Relaxed structures: In0.3125Ga0.6875As/In0.1875Al0.375Ga0.4375As on InP(001)

Each layer is strained to the substrate's lattice, and an alloy is one quasirandom cell.

A superlattice of the two layers (Al7As48Ga27In14), relaxed in r2SCAN:
96
Lattice="8.3226 0 0 0 8.3226 0 0 0 33.8515" pbc="T T T"
In 0.027 4.176 0.728
In 0.033 8.306 0.713
Ga 4.133 4.183 0.788
In 4.133 8.312 0.781
As 6.162 4.251 2.168
As 6.263 8.232 2.248
As 2.157 4.158 2.282
As 2.065 0.006 2.362
Ga 6.234 6.224 3.623
Ga 2.091 2.096 3.694
In 6.236 2.1 3.659
Ga 2.09 6.228 3.67
As 4.185 6.241 5.013
As 8.301 6.225 5
As 0.086 2.09 5.118
As 4.078 2.08 5.132
Ga 4.165 4.196 6.413
Ga 8.321 4.194 6.411
Ga 4.165 8.286 6.416
Ga 8.321 8.284 6.414
As 2.08 4.264 7.724
As 2.091 8.221 7.748
As 6.231 0.001 7.804
As 6.246 4.163 7.781
In 2.094 2.096 9.182
Ga 6.232 2.099 9.176
Ga 2.091 6.227 9.16
Ga 6.236 6.228 9.162
As 0.014 6.244 10.482
As 4.152 6.158 10.53
As 8.223 2.077 10.6
As 4.263 2.181 10.649
Ga 4.17 4.211 12.046
In 0.007 4.202 12.103
In 0.007 8.281 12.114
In 4.167 8.291 12.051
As 6.126 4.284 13.517
As 2.209 4.167 13.557
As 6.218 8.209 13.626
As 2.12 0.006 13.662
Ga 2.153 2.11 14.978
In 6.188 2.114 14.98
Ga 2.143 6.222 14.971
Ga 6.181 6.216 15.016
As 0.011 6.211 16.237
As 0.109 2.11 16.309
As 4.071 2.095 16.524
As 4.149 6.228 16.454
In 0.027 8.3 17.799
Ga 4.136 8.306 17.831
In 0.028 4.183 17.86
Ga 4.133 4.178 17.881
As 6.145 8.321 19.242
As 6.153 4.162 19.296
As 2.182 8.307 19.301
As 2.17 4.176 19.359
Al 2.123 2.061 20.647
Ga 6.188 2.062 20.624
Ga 6.191 6.259 20.627
Ga 2.129 6.26 20.676
As 8.314 1.981 21.918
As 8.311 6.334 21.934
As 4.161 2.076 22.05
As 4.173 6.245 22.066
Al 4.166 0.002 23.403
Al 8.315 0 23.381
Ga 4.168 4.159 23.405
In 8.319 4.156 23.394
As 2.089 -0.001 24.746
As 6.231 0.001 24.751
As 2.187 4.159 24.851
As 6.138 4.156 24.854
Al 2.124 2.053 26.142
Al 6.197 2.052 26.149
Al 2.12 6.266 26.139
Ga 6.191 6.265 26.146
As 8.321 2.064 27.38
As 8.32 6.256 27.392
As 4.162 2.052 27.565
As 4.156 6.267 27.573
Ga 4.163 4.157 28.917
In 8.318 4.156 28.922
Ga 4.163 0.001 28.972
In 8.318 0.002 28.982
As 2.193 0.008 30.431
As 6.127 0.003 30.443
As 2.179 4.148 30.364
As 6.14 4.156 30.378
Ga 2.135 6.214 31.714
Al 2.132 2.104 31.754
Ga 6.174 2.105 31.771
Ga 6.177 6.216 31.755
As 0.002 2.087 33.009
As 0.016 6.233 32.979
As 4.145 2.182 33.194
As 4.131 6.149 33.161
